Relaxed structures from a DFT study of CF4 adsorbed on W(110), with half a layer of O in threefold hollows (2×1)

They can include metastable forms and reference structures, such as a clean host or a free molecule. Learned potentials proposed many of the starting structures, and made any amorphous part.

A slab (CF4O8W64), relaxed in r2SCAN+rVV10 with the first 32 atoms held:
77
Lattice="10.9511 0 0 -3.6504 10.3248 0 0 0 25" pbc="T T F"
W 0.913 1.291 5
W 3.65 1.291 5
W 6.388 1.291 5
W 9.126 1.291 5
W 0 3.872 5
W 2.738 3.872 5
W 5.476 3.872 5
W 8.213 3.872 5
W -0.913 6.453 5
W 1.825 6.453 5
W 4.563 6.453 5
W 7.301 6.453 5
W -1.825 9.034 5
W 0.913 9.034 5
W 3.65 9.034 5
W 6.388 9.034 5
W 0 0 7.235
W 2.738 0 7.235
W 5.476 0 7.235
W 8.213 0 7.235
W -0.913 2.581 7.235
W 1.825 2.581 7.235
W 4.563 2.581 7.235
W 7.301 2.581 7.235
W -1.825 5.162 7.235
W 0.913 5.162 7.235
W 3.65 5.162 7.235
W 6.388 5.162 7.235
W -2.738 7.744 7.235
W 0 7.744 7.235
W 2.738 7.744 7.235
W 5.476 7.744 7.235
W 0.903 1.3 9.5
W 3.632 1.302 9.461
W 6.379 1.3 9.499
W 9.108 1.302 9.461
W -0.009 3.882 9.499
W 2.72 3.883 9.461
W 5.466 3.882 9.499
W 8.195 3.883 9.46
W -0.922 6.463 9.499
W 1.807 6.464 9.461
W 4.553 6.463 9.499
W 7.282 6.465 9.46
W -1.835 9.044 9.499
W 0.894 9.045 9.461
W 3.641 9.044 9.5
W 6.37 9.046 9.461
W 5.377 0.083 11.663
W 10.852 0.084 11.664
W 1.841 2.557 11.718
W 7.317 2.557 11.715
W 4.463 2.663 11.663
W 9.941 2.665 11.662
W 0.929 5.138 11.718
W 6.404 5.139 11.714
W 3.552 5.246 11.664
W 9.028 5.247 11.661
W 0.016 7.719 11.717
W 5.491 7.719 11.718
W 2.639 7.827 11.664
W 8.115 7.828 11.662
W -0.897 10.3 11.717
W 4.579 10.3 11.717
O 1.334 0.908 12.857
O 6.809 0.908 12.855
O 0.42 3.49 12.857
O 5.897 3.489 12.853
O -0.493 6.07 12.856
O 4.985 6.069 12.857
O -1.404 8.651 12.856
O 4.072 8.652 12.857
F 7.353 5.077 15.011
F 7.782 2.957 15.128
C 7.179 3.973 15.732
F 5.89 3.721 15.853
F 7.713 4.149 16.929

A slab (CF4O8W64), relaxed in r2SCAN+rVV10 with the first 32 atoms held:
77
Lattice="10.9511 0 0 -3.6504 10.3248 0 0 0 25" pbc="T T F"
W 0.913 1.291 5
W 3.65 1.291 5
W 6.388 1.291 5
W 9.126 1.291 5
W 0 3.872 5
W 2.738 3.872 5
W 5.476 3.872 5
W 8.213 3.872 5
W -0.913 6.453 5
W 1.825 6.453 5
W 4.563 6.453 5
W 7.301 6.453 5
W -1.825 9.034 5
W 0.913 9.034 5
W 3.65 9.034 5
W 6.388 9.034 5
W 0 0 7.235
W 2.738 0 7.235
W 5.476 0 7.235
W 8.213 0 7.235
W -0.913 2.581 7.235
W 1.825 2.581 7.235
W 4.563 2.581 7.235
W 7.301 2.581 7.235
W -1.825 5.162 7.235
W 0.913 5.162 7.235
W 3.65 5.162 7.235
W 6.388 5.162 7.235
W -2.738 7.744 7.235
W 0 7.744 7.235
W 2.738 7.744 7.235
W 5.476 7.744 7.235
W 0.903 1.301 9.5
W 3.632 1.302 9.461
W 6.379 1.3 9.5
W 9.108 1.301 9.461
W -0.009 3.881 9.499
W 2.72 3.883 9.461
W 5.466 3.881 9.499
W 8.195 3.883 9.46
W -0.922 6.463 9.499
W 1.807 6.464 9.461
W 4.553 6.463 9.499
W 7.282 6.465 9.46
W -1.835 9.044 9.5
W 0.895 9.046 9.461
W 3.641 9.044 9.499
W 6.37 9.046 9.461
W 5.377 0.084 11.663
W 10.853 0.083 11.664
W 1.84 2.558 11.719
W 7.317 2.556 11.716
W 4.464 2.665 11.664
W 9.94 2.663 11.662
W 0.928 5.138 11.717
W 6.403 5.138 11.715
W 3.551 5.246 11.664
W 9.025 5.244 11.66
W 0.016 7.721 11.716
W 5.492 7.719 11.717
W 2.639 7.827 11.663
W 8.115 7.827 11.664
W -0.897 10.302 11.717
W 4.579 10.3 11.717
O 1.333 0.909 12.857
O 6.81 0.908 12.856
O 0.418 3.49 12.858
O 5.9 3.49 12.856
O -0.49 6.074 12.853
O 4.986 6.07 12.857
O -1.403 8.654 12.855
O 4.072 8.651 12.856
F 8.798 4.644 14.923
F -2.379 6.781 15.193
C -1.876 5.674 15.72
F -0.568 5.793 15.85
F 8.528 5.463 16.905

A slab (CF4O8W64), relaxed in r2SCAN+rVV10 with the first 32 atoms held:
77
Lattice="10.9511 0 0 -3.6504 10.3248 0 0 0 25" pbc="T T F"
W 0.913 1.291 5
W 3.65 1.291 5
W 6.388 1.291 5
W 9.126 1.291 5
W 0 3.872 5
W 2.738 3.872 5
W 5.476 3.872 5
W 8.213 3.872 5
W -0.913 6.453 5
W 1.825 6.453 5
W 4.563 6.453 5
W 7.301 6.453 5
W -1.825 9.034 5
W 0.913 9.034 5
W 3.65 9.034 5
W 6.388 9.034 5
W 0 0 7.235
W 2.738 0 7.235
W 5.476 0 7.235
W 8.213 0 7.235
W -0.913 2.581 7.235
W 1.825 2.581 7.235
W 4.563 2.581 7.235
W 7.301 2.581 7.235
W -1.825 5.162 7.235
W 0.913 5.162 7.235
W 3.65 5.162 7.235
W 6.388 5.162 7.235
W -2.738 7.744 7.235
W 0 7.744 7.235
W 2.738 7.744 7.235
W 5.476 7.744 7.235
W 0.903 1.301 9.5
W 3.632 1.302 9.462
W 6.379 1.3 9.5
W 9.108 1.301 9.46
W -0.009 3.881 9.499
W 2.72 3.883 9.461
W 5.466 3.881 9.499
W 8.195 3.883 9.46
W -0.923 6.463 9.499
W 1.807 6.464 9.461
W 4.553 6.463 9.499
W 7.282 6.465 9.46
W -1.835 9.044 9.5
W 0.895 9.046 9.461
W 3.641 9.044 9.499
W 6.37 9.045 9.461
W 5.377 0.084 11.664
W 10.853 0.083 11.664
W 1.84 2.558 11.719
W 7.316 2.556 11.715
W 4.464 2.665 11.664
W 9.94 2.663 11.662
W 0.928 5.138 11.716
W 6.402 5.138 11.715
W 3.551 5.246 11.664
W 9.025 5.244 11.66
W 0.016 7.721 11.715
W 5.492 7.719 11.717
W 2.639 7.827 11.663
W 8.115 7.827 11.664
W -0.897 10.302 11.717
W 4.579 10.3 11.717
O 1.333 0.908 12.857
O 6.81 0.908 12.856
O 0.417 3.49 12.858
O 5.9 3.49 12.856
O -0.489 6.074 12.852
O 4.985 6.07 12.857
O -1.403 8.653 12.855
O 4.072 8.652 12.856
F 8.744 4.639 14.889
F -2.122 6.767 15.283
C -1.748 5.575 15.72
F -0.431 5.508 15.774
F 8.697 5.367 16.923

A slab (CF4O8W64), relaxed in r2SCAN+rVV10 with the first 32 atoms held:
77
Lattice="10.9511 0 0 -3.6504 10.3248 0 0 0 25" pbc="T T F"
W 0.913 1.291 5
W 3.65 1.291 5
W 6.388 1.291 5
W 9.126 1.291 5
W 0 3.872 5
W 2.738 3.872 5
W 5.476 3.872 5
W 8.213 3.872 5
W -0.913 6.453 5
W 1.825 6.453 5
W 4.563 6.453 5
W 7.301 6.453 5
W -1.825 9.034 5
W 0.913 9.034 5
W 3.65 9.034 5
W 6.388 9.034 5
W 0 0 7.235
W 2.738 0 7.235
W 5.476 0 7.235
W 8.213 0 7.235
W -0.913 2.581 7.235
W 1.825 2.581 7.235
W 4.563 2.581 7.235
W 7.301 2.581 7.235
W -1.825 5.162 7.235
W 0.913 5.162 7.235
W 3.65 5.162 7.235
W 6.388 5.162 7.235
W -2.738 7.744 7.235
W 0 7.744 7.235
W 2.738 7.744 7.235
W 5.476 7.744 7.235
W 0.903 1.3 9.499
W 3.632 1.301 9.461
W 6.379 1.3 9.5
W 9.107 1.302 9.462
W -0.01 3.881 9.499
W 2.719 3.883 9.46
W 5.467 3.881 9.499
W 8.195 3.883 9.461
W -0.922 6.463 9.499
W 1.807 6.465 9.461
W 4.553 6.463 9.499
W 7.283 6.464 9.461
W -1.835 9.044 9.499
W 0.895 9.045 9.461
W 3.641 9.044 9.5
W 6.37 9.046 9.461
W 5.377 0.083 11.664
W 10.852 0.084 11.664
W 1.841 2.556 11.716
W 7.316 2.557 11.718
W 4.465 2.663 11.662
W 9.939 2.665 11.664
W 0.927 5.138 11.716
W 6.404 5.138 11.716
W 3.549 5.244 11.661
W 9.027 5.246 11.664
W 0.016 7.719 11.718
W 5.492 7.721 11.715
W 2.64 7.827 11.664
W 8.115 7.827 11.663
W -0.897 10.3 11.717
W 4.578 10.301 11.718
O 1.334 0.908 12.856
O 6.809 0.908 12.857
O 0.424 3.49 12.856
O 5.894 3.49 12.857
O -0.491 6.07 12.857
O 4.987 6.074 12.85
O -1.404 8.652 12.856
O 4.072 8.652 12.856
F 3.461 4.548 14.932
F 3.616 6.651 15.423
F 5.326 5.349 15.689
C 4.011 5.434 15.761
F 3.616 5.169 16.996

A slab (CF4O8W64), relaxed in rev-vdW-DF2 with the first 32 atoms held:
77
Lattice="10.9873 0 0 -3.6624 10.3589 0 0 0 25.0825" pbc="T T F"
W 0.916 1.295 5.017
W 3.662 1.295 5.017
W 6.409 1.295 5.017
W 9.156 1.295 5.017
W 0 3.885 5.017
W 2.747 3.885 5.017
W 5.494 3.885 5.017
W 8.24 3.885 5.017
W -0.916 6.474 5.017
W 1.831 6.474 5.017
W 4.578 6.474 5.017
W 7.325 6.474 5.017
W -1.831 9.064 5.017
W 0.916 9.064 5.017
W 3.662 9.064 5.017
W 6.409 9.064 5.017
W 0 0 7.259
W 2.747 0 7.259
W 5.494 0 7.259
W 8.24 0 7.259
W -0.916 2.59 7.259
W 1.831 2.59 7.259
W 4.578 2.59 7.259
W 7.325 2.59 7.259
W -1.831 5.179 7.259
W 0.916 5.179 7.259
W 3.662 5.179 7.259
W 6.409 5.179 7.259
W -2.747 7.77 7.259
W 0 7.77 7.259
W 2.747 7.77 7.259
W 5.494 7.77 7.259
W 0.905 1.305 9.529
W 3.643 1.308 9.49
W 6.399 1.305 9.528
W 9.137 1.307 9.489
W -0.011 3.894 9.528
W 2.728 3.897 9.49
W 5.483 3.894 9.528
W 8.222 3.897 9.489
W -0.926 6.484 9.528
W 1.812 6.487 9.49
W 4.567 6.484 9.528
W 7.306 6.488 9.489
W -1.842 9.074 9.528
W 0.897 9.077 9.49
W 3.652 9.074 9.529
W 6.39 9.077 9.489
W 5.39 0.09 11.701
W 10.883 0.091 11.701
W 1.841 2.57 11.749
W 7.335 2.57 11.746
W 4.474 2.68 11.7
W 9.968 2.68 11.699
W 0.925 5.16 11.749
W 6.418 5.161 11.745
W 3.559 5.27 11.701
W 9.053 5.271 11.698
W 0.01 7.75 11.748
W 5.503 7.75 11.748
W 2.643 7.86 11.701
W 8.137 7.86 11.7
W -0.906 10.34 11.749
W 4.588 10.339 11.748
O 1.34 0.916 12.901
O 6.834 0.917 12.899
O 0.424 3.506 12.901
O 5.92 3.506 12.898
O -0.492 6.095 12.9
O 5.004 6.095 12.9
O -1.407 8.685 12.9
O 4.087 8.685 12.901
F 7.411 5.133 15.23
F 7.94 3.016 15.307
C 7.281 3.999 15.931
F 5.992 3.682 16.033
F 7.799 4.173 17.149

A slab (CF4O8W64), relaxed in vdW-DF2 with the first 32 atoms held:
77
Lattice="11.2424 0 0 -3.7475 10.5994 0 0 0 25.665" pbc="T T F"
W 0.937 1.325 5.133
W 3.747 1.325 5.133
W 6.558 1.325 5.133
W 9.369 1.325 5.133
W 0 3.975 5.133
W 2.811 3.975 5.133
W 5.622 3.975 5.133
W 8.431 3.975 5.133
W -0.937 6.625 5.133
W 1.873 6.625 5.133
W 4.684 6.625 5.133
W 7.495 6.625 5.133
W -1.874 9.274 5.133
W 0.937 9.274 5.133
W 3.747 9.274 5.133
W 6.558 9.274 5.133
W 0 0 7.428
W 2.811 0 7.428
W 5.622 0 7.428
W 8.431 0 7.428
W -0.937 2.65 7.428
W 1.873 2.65 7.428
W 4.684 2.65 7.428
W 7.495 2.65 7.428
W -1.874 5.299 7.428
W 0.937 5.299 7.428
W 3.747 5.299 7.428
W 6.558 5.299 7.428
W -2.811 7.95 7.428
W 0 7.95 7.428
W 2.811 7.95 7.428
W 5.622 7.95 7.428
W 3.728 1.338 9.712
W 9.35 1.338 9.711
W 2.791 3.988 9.712
W 8.413 3.988 9.71
W 1.855 6.638 9.712
W 7.476 6.638 9.71
W 0.918 9.288 9.712
W 6.539 9.288 9.711
W 0.928 1.335 9.754
W 6.55 1.335 9.753
W -0.008 3.985 9.754
W 5.613 3.985 9.753
W -0.945 6.635 9.753
W 4.676 6.635 9.753
W -1.882 9.285 9.753
W 3.739 9.284 9.754
W 5.506 0.091 11.975
W 11.127 0.092 11.975
W 1.903 2.62 12.027
W 7.524 2.62 12.024
W 4.568 2.741 11.975
W 10.191 2.742 11.974
W 0.966 5.27 12.027
W 6.587 5.271 12.023
W 3.632 5.391 11.975
W 9.254 5.392 11.972
W 0.029 7.92 12.027
W 5.65 7.919 12.027
W 2.695 8.041 11.975
W 8.316 8.042 11.974
W -0.908 10.569 12.027
W 4.714 10.569 12.027
O 1.375 0.924 13.18
O 6.997 0.925 13.179
O 0.438 3.574 13.18
O 6.062 3.575 13.177
O -0.499 6.223 13.179
O 5.124 6.223 13.18
O -1.435 8.874 13.179
O 4.186 8.874 13.18
F 7.462 5.253 15.539
F 8 3.114 15.642
C 7.305 4.107 16.245
F 6 3.782 16.296
F 7.778 4.287 17.495
